Relaxed point defects in KAlCdP2 (P2/m)

Each is one defect in a periodic cell, named by the atoms that it adds and removes. Nearby atoms may have rearranged, and its site needn't be the most stable one. Unless it was free, the lattice is the bulk crystal's, which may come from another functional.

One Cd vacancy (Al12Cd11K12P24), relaxed in r2SCAN:
59
Lattice="-7.081 0 7.9677 -7.4926 0 -7.9028 -14.5736 -12.3392 0.0649" pbc="T T T"
P -8.805 -2.054 -5.666
P -16.086 -6.196 -5.592
P -12.151 -4.113 -5.477
Cd -20.887 -10.283 -4.988
Cd -13.574 -6.203 -5.001
Al -17.098 -8.351 -4.775
Al -9.85 -4.113 -4.83
Al -24.436 -12.337 -4.746
Al -19.466 -12.337 -2.984
Al -19.466 -8.229 -2.984
Al -12.231 -4.113 -3.012
Cd -15.796 -6.264 -2.791
Cd -8.455 -2.066 -2.823
Cd -23.043 -10.283 -2.732
P -17.179 -12.156 -2.377
P -17.179 -8.41 -2.377
P -9.922 -4.113 -2.378
P -9.882 -0.017 -2.366
P -17.18 -4.113 -2.328
P -20.547 -10.283 -2.165
P -13.264 -6.186 -2.19
P -5.962 -2.064 -2.22
P -13.264 -2.04 -2.19
K -14.649 -12.256 -0.033
K -14.649 -8.309 -0.033
K -14.577 -4.113 0.039
K -3.641 -2.001 0.008
K -21.83 -12.326 0.104
K -25.533 -10.283 0.065
K -18.239 -10.283 0.1
K -21.83 -8.24 0.104
K -18.215 -6.226 0.073
K -10.92 -6.195 0.052
K -7.277 -4.113 0.057
K -10.92 -2.031 0.052
P -23.195 -10.283 2.17
P -15.893 -10.283 2.324
P -15.886 -6.172 2.301
P -8.593 -2.03 2.311
P -26.503 -12.331 2.527
P -19.247 -12.271 2.526
P -19.247 -8.294 2.526
P -11.93 -8.234 2.463
P -11.927 -4.113 2.475
Cd -13.384 -6.187 2.899
Cd -13.384 -2.039 2.899
Cd -6.082 -2.023 2.902
Al -9.612 -4.113 3.115
Al -24.179 -12.214 3.192
Cd -20.915 -10.283 3.236
Al -16.944 -8.228 3.157
Al -11.999 -4.113 4.926
Al -19.276 -12.279 4.984
Al -19.276 -8.286 4.984
Cd -15.536 -6.16 5.145
Cd -8.304 -1.962 5.112
P -16.963 -8.209 5.602
P -13.043 -6.162 5.748
P -20.342 -10.283 5.786
